Relaxed crystal structures

Mo3Si4 (I-43d), relaxed in r2SCAN:
{"group": "I-43d", "cell": {"a": 7.407}, "sites": [["Mo", "12a", 0.375, 0, 0.25], ["Si", "16c", 0.0835, 0.0835, 0.0835]]}
